Relaxed structures from a DFT study of a vacancy of Mo beside a vacancy of Te in free-standing monolayer 2H-MoTe2

They can include metastable forms and reference structures, such as a clean host or a free molecule. Learned potentials proposed many of the starting structures, and made any amorphous part.

A slab (Mo35Te71, charge -2), relaxed in rev-vdW-DF2:
106
Lattice="21.2289 0 0 -10.6145 18.3848 0 0 0 20" pbc="T T F"
Te -1.702 5.164 8.098
Te 1.703 5.164 8.097
Te -5.262 17.352 8.131
Te 5.263 17.352 8.132
Te 7.009 2.046 8.204
Te 14.221 2.046 8.205
Te 10.615 2.05 8.195
Te 5.253 5.092 8.19
Te 8.824 5.098 8.206
Te 12.406 5.098 8.206
Te 15.977 5.092 8.19
Te -3.528 8.171 8.203
Te 0 8.231 8.18
Te 3.527 8.171 8.202
Te 7.063 8.163 8.196
Te 10.614 8.161 8.19
Te 14.165 8.163 8.196
Te -5.291 11.229 8.176
Te 5.291 11.229 8.176
Te 8.838 11.234 8.205
Te 12.39 11.234 8.205
Te -1.767 11.255 8.189
Te 1.767 11.255 8.19
Te -7.058 14.295 8.21
Te -3.528 14.299 8.194
Te 0 14.308 8.181
Te 3.528 14.299 8.195
Te 7.059 14.294 8.212
Te 10.614 14.299 8.165
Te -8.783 17.337 8.212
Te 8.787 17.339 8.217
Te -1.767 17.37 8.196
Te 1.768 17.37 8.197
Te 3.278 2.054 8.327
Te 17.952 2.053 8.329
Mo 10.615 0.01 10
Te 0.001 1.141 9.997
Mo 8.822 3.049 10
Mo 12.408 3.049 10
Mo 5.231 3.085 10
Mo 15.999 3.085 10
Mo -1.379 3.369 10
Mo 1.379 3.369 9.999
Mo -3.479 6.116 10
Mo 3.479 6.116 10
Mo 7.031 6.121 10.001
Mo 10.614 6.126 10.001
Mo 14.199 6.121 10.001
Mo 0 6.199 10
Mo -5.298 9.201 10.001
Mo -1.76 9.22 10
Mo 1.76 9.219 10.001
Mo 5.296 9.201 10.001
Mo 8.845 9.175 10.001
Mo 12.384 9.175 10.001
Mo -7.034 12.227 10
Mo 7.033 12.226 10.001
Mo -3.537 12.251 10
Mo 0 12.276 10
Mo 3.537 12.252 10.001
Mo 10.614 12.272 10.001
Mo -1.755 15.318 10
Mo 1.755 15.317 10
Mo 8.87 15.267 10.001
Mo 12.359 15.266 9.999
Mo -5.269 15.352 10
Mo 5.269 15.351 10.001
Mo -6.98 18.253 9.999
Mo 6.981 18.252 10.001
Mo -3.548 18.37 10
Mo 3.549 18.371 10
Te 3.277 2.054 11.67
Te 17.952 2.054 11.672
Te 7.008 2.046 11.795
Te 14.221 2.046 11.796
Te 10.615 2.05 11.805
Te 5.252 5.092 11.81
Te 8.824 5.098 11.795
Te 12.406 5.098 11.794
Te 15.977 5.092 11.811
Te -3.528 8.171 11.798
Te 0 8.231 11.821
Te 3.527 8.17 11.799
Te 7.063 8.163 11.805
Te 10.614 8.161 11.812
Te 14.165 8.163 11.806
Te -5.291 11.229 11.825
Te 5.29 11.229 11.825
Te 8.838 11.234 11.796
Te 12.391 11.234 11.796
Te -1.767 11.255 11.812
Te 1.767 11.255 11.811
Te -7.059 14.295 11.789
Te -3.528 14.299 11.805
Te 0 14.308 11.819
Te 3.528 14.299 11.806
Te 7.059 14.295 11.79
Te 10.615 14.3 11.836
Te -8.787 17.34 11.781
Te 8.784 17.338 11.789
Te -1.767 17.37 11.804
Te 1.767 17.37 11.804
Te -1.702 5.164 11.903
Te 1.702 5.163 11.902
Te -5.263 17.352 11.868
Te 5.263 17.352 11.868
